Relaxed surfaces of CTi3N2 (I4/mmm)

Miller indices refer to the conventional cell with roughly a = 3.0 Å, c = 12.8 Å. A slab's termination, or an adsorbate's site, needn't be the most stable one. Unless it was free, the lattice is the bulk crystal's, which may come from another functional.

A (001) slab (2 C, 4 N and 6 Ti atoms), relaxed in RPBE:
12
Lattice="3.0362 0 0 0 3.0362 0 0 0 25.5241" pbc="T T F"
N 0 0 7.317
Ti 1.518 1.518 7.478
Ti 0 0 9.543
C 1.518 1.518 9.509
Ti 1.518 1.518 11.64
N 0 0 11.702
N 1.518 1.518 13.822
Ti 0 0 13.884
C 0 0 16.015
Ti 1.518 1.518 15.981
Ti 0 0 18.046
N 1.518 1.518 18.208

A (001) slab with H added as an adsorbate (8 C, 1 H, 16 N and 24 Ti atoms), relaxed in RPBE with the first 32 atoms held:
49
Lattice="6.0724 0 0 0 6.0724 0 0 0 25.5241" pbc="T T F"
N 0 0 6.067
N 3.036 0 6.067
N 0 3.036 6.067
N 3.036 3.036 6.067
Ti 1.518 1.518 6.228
Ti 4.554 1.518 6.228
Ti 1.518 4.554 6.228
Ti 4.554 4.554 6.228
Ti 0 0 8.293
Ti 3.036 0 8.293
C 1.518 1.518 8.259
C 4.554 1.518 8.259
Ti 0 3.036 8.293
Ti 3.036 3.036 8.293
C 1.518 4.554 8.259
C 4.554 4.554 8.259
Ti 1.518 1.518 10.39
Ti 4.554 1.518 10.39
Ti 1.518 4.554 10.39
Ti 4.554 4.554 10.39
N 0 0 10.452
N 3.036 0 10.452
N 0 3.036 10.452
N 3.036 3.036 10.452
Ti 0 0 12.634
Ti 3.036 0 12.634
N 1.518 1.518 12.572
N 4.554 1.518 12.572
Ti 0 3.036 12.634
Ti 3.036 3.036 12.634
N 1.518 4.554 12.572
N 4.554 4.554 12.572
Ti 1.518 1.518 14.648
Ti 4.554 1.518 14.731
Ti 1.518 4.554 14.731
Ti 4.554 4.554 14.712
C 0.005 0.005 14.767
C 3.031 0.005 14.767
C 0.005 3.031 14.767
C 3.031 3.032 14.767
Ti 3.075 3.076 16.793
Ti 6.033 3.076 16.793
Ti 3.075 6.033 16.793
Ti 6.033 6.033 16.793
N 4.554 1.518 16.976
N 1.518 4.554 16.976
N 4.554 4.554 16.968
N 1.518 1.518 17.263
H 1.518 1.518 18.299

A (001) slab with H added as an adsorbate (8 C, 1 H, 16 N and 24 Ti atoms), relaxed in RPBE with the first 32 atoms held:
49
Lattice="6.0724 0 0 0 6.0724 0 0 0 25.5241" pbc="T T F"
N 0 0 6.067
N 3.036 0 6.067
N 0 3.036 6.067
N 3.036 3.036 6.067
Ti 1.518 1.518 6.228
Ti 4.554 1.518 6.228
Ti 1.518 4.554 6.228
Ti 4.554 4.554 6.228
Ti 0 0 8.293
Ti 3.036 0 8.293
C 1.518 1.518 8.259
C 4.554 1.518 8.259
Ti 0 3.036 8.293
Ti 3.036 3.036 8.293
C 1.518 4.554 8.259
C 4.554 4.554 8.259
Ti 1.518 1.518 10.39
Ti 4.554 1.518 10.39
Ti 1.518 4.554 10.39
Ti 4.554 4.554 10.39
N 0 0 10.452
N 3.036 0 10.452
N 0 3.036 10.452
N 3.036 3.036 10.452
Ti 0 0 12.634
Ti 3.036 0 12.634
N 1.518 1.518 12.572
N 4.554 1.518 12.572
Ti 0 3.036 12.634
Ti 3.036 3.036 12.634
N 1.518 4.554 12.572
N 4.554 4.554 12.572
C 0 0 14.759
C 3.036 0 14.775
Ti 1.505 1.505 14.751
Ti 4.567 1.505 14.751
C 0 3.036 14.775
C 3.036 3.036 14.759
Ti 1.505 4.567 14.751
Ti 4.567 4.567 14.751
Ti 3.036 0 16.821
Ti 0 3.036 16.821
Ti 3.036 3.036 16.792
N 1.534 1.534 16.94
N 4.539 1.534 16.94
N 1.534 4.539 16.94
N 4.539 4.539 16.94
Ti 0 0 16.99
H 0 0 18.766
